Relaxed structures from a DFT study of these cases:
- C in place of one Si atom in the top plane of the Si-terminated TaSi2(10-12) surface
- C in place of one Si atom 0.4 Å below the Si-terminated TaSi2(10-12) surface
- C in place of one Si atom 1.9 Å below the Si-terminated TaSi2(10-12) surface
- C in place of one Si atom 4.2 Å below the Si-terminated TaSi2(10-12) surface

They can include metastable forms, forms that only their symmetry keeps from distorting, and reference structures, such as a clean host or a free molecule. Many lattices were held, and may come from another functional. Learned potentials proposed many of the starting structures, and made any amorphous part.

A slab (1 C, 51 Si and 24 Ta atoms), relaxed in rev-vdW-DF2 with the first 24 atoms held:
76
Lattice="9.6002 0 0 0 10.607 0 0 0 23.9" pbc="T T F"
Si 1.147 6.573 5.538
Si 5.947 6.573 5.538
Si 3.547 10.157 5.5
Si 8.347 10.157 5.5
Si 2.4 2.47 5.988
Si 7.2 2.47 5.988
Si 3.654 5.536 6.361
Si 8.454 5.536 6.361
Ta 1.2 9.047 6.38
Ta 6 9.047 6.38
Ta 0 1.433 6.81
Ta 4.8 1.433 6.81
Ta 1.2 4.425 7.24
Ta 6 4.425 7.24
Si 3.654 7.937 7.259
Si 8.454 7.937 7.259
Si 2.4 0.395 7.632
Si 7.2 0.395 7.632
Si 3.547 3.315 8.12
Si 8.347 3.315 8.12
Si 1.147 6.899 8.082
Si 5.947 6.899 8.082
Si 0 9.819 8.569
Si 4.8 9.819 8.569
Si 1.257 2.259 8.903
Si 6.05 2.262 8.932
Ta 3.588 5.789 8.982
Ta 8.384 5.787 8.972
Ta 2.389 8.77 9.418
Ta 7.19 8.772 9.413
Ta 3.591 1.161 9.835
Ta 8.4 1.162 9.834
Si 1.246 4.665 9.826
Si 6.039 4.677 9.822
Si 4.795 7.756 10.222
Si 9.592 7.756 10.213
Si 1.126 0.033 10.731
Si 5.927 0.051 10.729
Si 3.551 3.653 10.692
Si 8.327 3.659 10.666
Si 2.384 6.569 11.161
Si 7.178 6.578 11.15
Ta 1.243 2.504 11.502
Ta 5.991 2.538 11.557
Si 3.647 9.641 11.564
Si 8.444 9.62 11.572
Ta 4.797 5.568 11.977
Ta 9.593 5.575 11.975
Si 3.654 1.434 12.447
Si 8.421 1.413 12.417
Ta 1.177 8.503 12.424
Ta 5.979 8.52 12.429
Si 2.38 4.514 12.823
Si 7.151 4.527 12.777
Si 3.526 7.428 13.274
Si 8.339 7.427 13.29
Si 1.16 0.35 13.392
Si 5.954 0.373 13.377
Si 9.577 3.388 13.42
Si 4.773 3.265 13.81
Ta 3.571 9.888 14.142
Ta 8.354 9.899 14.162
Si 1.216 6.374 14.328
Si 6.005 6.417 14.306
Ta 2.336 2.307 14.486
Ta 7.229 2.352 14.51
Ta 8.416 5.137 14.909
Ta 3.653 5.303 14.888
Si 1.186 8.866 15.043
Si 6.011 8.884 15.079
C 9.325 3.118 15.234
Si 4.806 1.315 15.364
Si 0.052 1.26 15.484
Si 5.921 4.353 15.72
Si 8.59 7.641 15.694
Si 3.914 7.704 15.689

A slab (1 C, 51 Si and 24 Ta atoms), relaxed in rev-vdW-DF2 with the first 24 atoms held:
76
Lattice="9.6002 0 0 0 10.607 0 0 0 23.9" pbc="T T F"
Si 1.147 6.573 5.538
Si 5.947 6.573 5.538
Si 3.547 10.157 5.5
Si 8.347 10.157 5.5
Si 2.4 2.47 5.988
Si 7.2 2.47 5.988
Si 3.654 5.536 6.361
Si 8.454 5.536 6.361
Ta 1.2 9.047 6.38
Ta 6 9.047 6.38
Ta 0 1.433 6.81
Ta 4.8 1.433 6.81
Ta 1.2 4.425 7.24
Ta 6 4.425 7.24
Si 3.654 7.937 7.259
Si 8.454 7.937 7.259
Si 2.4 0.395 7.632
Si 7.2 0.395 7.632
Si 3.547 3.315 8.12
Si 8.347 3.315 8.12
Si 1.147 6.899 8.082
Si 5.947 6.899 8.082
Si 0 9.819 8.569
Si 4.8 9.819 8.569
Si 1.25 2.26 8.932
Si 6.054 2.26 8.933
Ta 3.592 5.785 8.975
Ta 8.39 5.785 8.976
Ta 2.388 8.773 9.411
Ta 7.189 8.773 9.414
Ta 3.588 1.154 9.837
Ta 8.389 1.157 9.832
Si 1.243 4.666 9.821
Si 6.049 4.668 9.826
Si 4.791 7.753 10.218
Si 9.584 7.755 10.213
Si 1.128 0.049 10.73
Si 5.928 0.051 10.732
Si 3.573 3.636 10.674
Si 8.356 3.644 10.699
Si 2.377 6.588 11.139
Si 7.179 6.574 11.147
Ta 1.201 2.533 11.551
Ta 6.001 2.536 11.56
Si 3.644 9.634 11.564
Si 8.444 9.642 11.569
Ta -0.001 5.568 11.961
Ta 4.805 5.559 11.961
Si 8.47 1.446 12.439
Ta 1.168 8.521 12.403
Ta 5.97 8.511 12.421
Si 3.651 1.435 12.456
Si 2.388 4.536 12.678
Si 7.181 4.522 12.79
Si 3.507 7.387 13.279
Si 8.313 7.401 13.289
Si 5.978 0.35 13.367
Si 1.187 0.367 13.369
Si 4.795 3.274 13.811
Si 0.049 3.308 13.855
Ta 3.57 9.843 14.144
Ta 8.38 9.863 14.154
Si 1.151 6.336 14.315
Si 5.979 6.414 14.303
Ta 7.193 2.321 14.5
Ta 2.356 2.411 14.507
Ta 3.466 5.179 14.912
Ta 8.429 5.234 14.908
Si 1.224 8.87 15.037
C 1.34 4.369 15.118
Si 5.984 8.859 15.072
Si 4.842 1.258 15.345
Si 0.058 1.274 15.358
Si 5.955 4.367 15.705
Si 3.847 7.624 15.686
Si 8.725 7.651 15.698

A slab (1 C, 51 Si and 24 Ta atoms), relaxed in rev-vdW-DF2 with the first 24 atoms held:
76
Lattice="9.6002 0 0 0 10.607 0 0 0 23.9" pbc="T T F"
Si 1.147 6.573 5.538
Si 5.947 6.573 5.538
Si 3.547 10.157 5.5
Si 8.347 10.157 5.5
Si 2.4 2.47 5.988
Si 7.2 2.47 5.988
Si 3.654 5.536 6.361
Si 8.454 5.536 6.361
Ta 1.2 9.047 6.38
Ta 6 9.047 6.38
Ta 0 1.433 6.81
Ta 4.8 1.433 6.81
Ta 1.2 4.425 7.24
Ta 6 4.425 7.24
Si 3.654 7.937 7.259
Si 8.454 7.937 7.259
Si 2.4 0.395 7.632
Si 7.2 0.395 7.632
Si 3.547 3.315 8.12
Si 8.347 3.315 8.12
Si 1.147 6.899 8.082
Si 5.947 6.899 8.082
Si 0 9.819 8.569
Si 4.8 9.819 8.569
Si 1.25 2.271 8.938
Si 6.057 2.268 8.93
Ta 3.589 5.787 8.978
Ta 8.386 5.789 8.974
Ta 2.395 8.762 9.413
Ta 7.187 8.773 9.405
Ta 3.594 1.165 9.822
Ta 8.402 1.169 9.842
Si 1.242 4.676 9.827
Si 6.044 4.681 9.829
Si 9.596 7.748 10.217
Si 4.79 7.753 10.219
Si 1.159 0.055 10.667
Si 5.937 0.07 10.713
Si 3.551 3.659 10.703
Si 8.344 3.653 10.697
Si 2.379 6.569 11.154
Si 7.187 6.578 11.158
Si 8.442 9.626 11.522
Ta 1.217 2.531 11.583
Ta 6.005 2.558 11.576
Si 3.644 9.646 11.556
Ta -0.001 5.54 11.974
Ta 4.8 5.576 11.982
Si 3.682 1.441 12.407
Ta 1.169 8.516 12.405
Ta 6.005 8.538 12.402
Si 8.45 1.431 12.48
Si 2.384 4.54 12.798
Si 7.174 4.547 12.793
Si 0.997 0.385 13.165
Si 5.952 0.376 13.328
Si 3.533 7.449 13.268
Si 8.35 7.409 13.289
Si 4.761 3.287 13.841
Si 9.591 3.276 13.832
Ta 8.336 9.857 14.063
Ta 3.562 9.939 14.156
Si 1.195 6.384 14.251
Si 5.985 6.468 14.319
Ta 7.118 2.383 14.436
Ta 2.398 2.194 14.5
Ta 3.589 5.297 14.93
Ta 8.416 5.277 14.928
C 1.595 0.358 15.019
Si 1.216 9.06 15.047
Si 5.967 8.912 15.054
Si 4.973 1.274 15.385
Si 1.198 4.341 15.715
Si 5.974 4.422 15.731
Si 8.778 7.736 15.7
Si 3.694 7.751 15.692

A slab (1 C, 51 Si and 24 Ta atoms), relaxed in rev-vdW-DF2 with the first 24 atoms held:
76
Lattice="9.6002 0 0 0 10.607 0 0 0 23.9" pbc="T T F"
Si 1.147 6.573 5.538
Si 5.947 6.573 5.538
Si 3.547 10.157 5.5
Si 8.347 10.157 5.5
Si 2.4 2.47 5.988
Si 7.2 2.47 5.988
Si 3.654 5.536 6.361
Si 8.454 5.536 6.361
Ta 1.2 9.047 6.38
Ta 6 9.047 6.38
Ta 0 1.433 6.81
Ta 4.8 1.433 6.81
Ta 1.2 4.425 7.24
Ta 6 4.425 7.24
Si 3.654 7.937 7.259
Si 8.454 7.937 7.259
Si 2.4 0.395 7.632
Si 7.2 0.395 7.632
Si 3.547 3.315 8.12
Si 8.347 3.315 8.12
Si 1.147 6.899 8.082
Si 5.947 6.899 8.082
Si 0 9.819 8.569
Si 4.8 9.819 8.569
Si 1.257 2.274 8.924
Si 6.047 2.268 8.932
Ta 3.591 5.791 8.986
Ta 8.388 5.79 8.976
Ta 2.395 8.763 9.413
Ta 7.195 8.772 9.411
Ta 3.592 1.164 9.833
Ta 8.395 1.163 9.826
Si 1.25 4.678 9.827
Si 6.045 4.683 9.832
Si 0.002 7.75 10.238
Si 4.797 7.75 10.225
Si 1.133 0.048 10.671
Si 5.933 0.057 10.717
Si 3.557 3.656 10.696
Si 8.344 3.654 10.688
Si 2.375 6.578 11.165
Si 7.189 6.58 11.156
Si 3.659 9.631 11.55
Ta 1.216 2.54 11.552
Ta 6.008 2.548 11.567
Si 8.45 9.641 11.561
Ta 0.002 5.539 11.971
Ta 4.805 5.569 11.985
Si 3.688 1.438 12.446
Si 8.44 1.469 12.405
Ta 5.99 8.525 12.411
Ta 1.183 8.517 12.468
Si 2.4 4.491 12.805
Si 7.175 4.524 12.796
Si 1.209 0.384 13.143
Si 5.976 0.368 13.348
Si 3.503 7.413 13.32
Si 8.334 7.434 13.292
Si 4.785 3.255 13.843
Si 9.595 3.307 13.776
Ta 3.612 9.879 14.122
Ta 8.47 10.002 14.131
Si 1.238 6.351 14.239
Si 6.007 6.449 14.31
Ta 2.319 2.203 14.496
Ta 7.178 2.335 14.468
C 0.372 0.754 14.875
Ta 3.616 5.241 14.93
Ta 8.426 5.281 14.903
Si 6.091 8.94 15.067
Si 1.254 9.498 15.239
Si 4.888 1.258 15.371
Si 9.139 7.766 15.595
Si 1.182 4.314 15.71
Si 6.011 4.384 15.711
Si 4.052 7.67 15.687

A slab (1 C, 51 Si and 24 Ta atoms), relaxed in rev-vdW-DF2 with the first 24 atoms held:
76
Lattice="9.6002 0 0 0 10.607 0 0 0 23.9" pbc="T T F"
Si 1.147 6.573 5.538
Si 5.947 6.573 5.538
Si 3.547 10.157 5.5
Si 8.347 10.157 5.5
Si 2.4 2.47 5.988
Si 7.2 2.47 5.988
Si 3.654 5.536 6.361
Si 8.454 5.536 6.361
Ta 1.2 9.047 6.38
Ta 6 9.047 6.38
Ta 0 1.433 6.81
Ta 4.8 1.433 6.81
Ta 1.2 4.425 7.24
Ta 6 4.425 7.24
Si 3.654 7.937 7.259
Si 8.454 7.937 7.259
Si 2.4 0.395 7.632
Si 7.2 0.395 7.632
Si 3.547 3.315 8.12
Si 8.347 3.315 8.12
Si 1.147 6.899 8.082
Si 5.947 6.899 8.082
Si 0 9.819 8.569
Si 4.8 9.819 8.569
Si 1.243 2.259 8.935
Si 6.05 2.263 8.934
Ta 3.598 5.786 8.976
Ta 8.391 5.783 8.977
Ta 2.39 8.77 9.412
Ta 7.187 8.778 9.408
Ta 3.588 1.163 9.832
Ta 8.389 1.153 9.819
Si 1.251 4.67 9.822
Si 6.045 4.662 9.829
Si 4.791 7.755 10.218
Si 9.579 7.76 10.208
Si 1.129 0.049 10.716
Si 5.928 0.052 10.729
Si 8.404 3.625 10.726
Si 3.54 3.651 10.703
Si 2.387 6.562 11.155
Si 7.166 6.569 11.152
Ta 1.226 2.504 11.529
Ta 6 2.538 11.547
Si 3.647 9.641 11.557
Si 8.436 9.671 11.566
Ta 9.595 5.622 11.923
Ta 4.798 5.548 11.979
Si 3.67 1.431 12.439
Si 8.495 1.482 12.43
Ta 1.163 8.517 12.405
Ta 5.97 8.519 12.417
Si 2.275 4.475 12.814
Si 7.244 4.491 12.752
Si 1.153 0.388 13.338
Si 3.523 7.404 13.263
Si 8.317 7.431 13.25
Si 6.009 0.368 13.383
Si 4.804 3.278 13.789
Ta 3.566 9.863 14.137
Ta 8.382 9.876 14.15
Si 1.146 6.399 14.278
Si 5.997 6.413 14.288
Ta 2.372 2.315 14.487
Ta 7.3 2.383 14.521
Ta 8.41 5.129 14.909
Ta 3.58 5.234 14.912
C 9.393 3.174 14.952
Si 1.213 8.821 15.05
Si 5.997 8.849 15.062
Si 4.818 1.306 15.324
Si 0.082 1.292 15.37
Si 1.164 4.343 15.708
Si 5.942 4.374 15.71
Si 8.678 7.634 15.665
Si 3.816 7.67 15.676

A slab (1 C, 51 Si and 24 Ta atoms), relaxed in rev-vdW-DF2 with the first 24 atoms held:
76
Lattice="9.6002 0 0 0 10.607 0 0 0 23.9" pbc="T T F"
Si 1.147 6.573 5.538
Si 5.947 6.573 5.538
Si 3.547 10.157 5.5
Si 8.347 10.157 5.5
Si 2.4 2.47 5.988
Si 7.2 2.47 5.988
Si 3.654 5.536 6.361
Si 8.454 5.536 6.361
Ta 1.2 9.047 6.38
Ta 6 9.047 6.38
Ta 0 1.433 6.81
Ta 4.8 1.433 6.81
Ta 1.2 4.425 7.24
Ta 6 4.425 7.24
Si 3.654 7.937 7.259
Si 8.454 7.937 7.259
Si 2.4 0.395 7.632
Si 7.2 0.395 7.632
Si 3.547 3.315 8.12
Si 8.347 3.315 8.12
Si 1.147 6.899 8.082
Si 5.947 6.899 8.082
Si 0 9.819 8.569
Si 4.8 9.819 8.569
Si 1.244 2.26 8.92
Si 6.058 2.263 8.922
Ta 3.593 5.786 8.974
Ta 8.388 5.784 8.969
Ta 2.393 8.764 9.415
Ta 7.245 8.814 9.553
Ta 8.379 1.134 9.834
Ta 3.581 1.152 9.827
Si 1.247 4.668 9.811
Si 6.032 4.664 9.818
Si 4.789 7.745 10.211
Si 9.581 7.757 10.216
Si 1.128 0.051 10.693
Si 5.912 0.09 10.717
Si 3.542 3.645 10.684
Si 8.342 3.631 10.67
Si 7.182 6.516 11.146
Si 2.373 6.565 11.151
Ta 1.196 2.536 11.522
Ta 5.99 2.547 11.542
C 8.267 9.502 11.578
Si 3.645 9.626 11.556
Ta 0.004 5.525 11.944
Ta 4.79 5.557 11.961
Ta 6.047 8.533 12.331
Si 3.653 1.43 12.415
Si 8.447 1.438 12.394
Ta 1.112 8.509 12.384
Si 2.378 4.499 12.783
Si 7.172 4.493 12.781
Si 8.315 7.316 13.241
Si 1.167 0.345 13.262
Si 5.929 0.366 13.314
Si 3.493 7.408 13.264
Si 4.782 3.265 13.798
Si 9.588 3.267 13.768
Ta 8.365 9.802 13.809
Ta 3.563 9.864 14.134
Si 1.178 6.42 14.271
Si 5.968 6.413 14.279
Ta 2.37 2.27 14.468
Ta 7.187 2.283 14.473
Ta 3.591 5.246 14.915
Ta 8.388 5.237 14.903
Si 6.052 8.866 14.962
Si 1.136 8.953 15.03
Si 0.027 1.187 15.259
Si 4.854 1.262 15.34
Si 8.719 7.699 15.632
Si 1.158 4.332 15.683
Si 5.97 4.335 15.699
Si 3.861 7.675 15.657
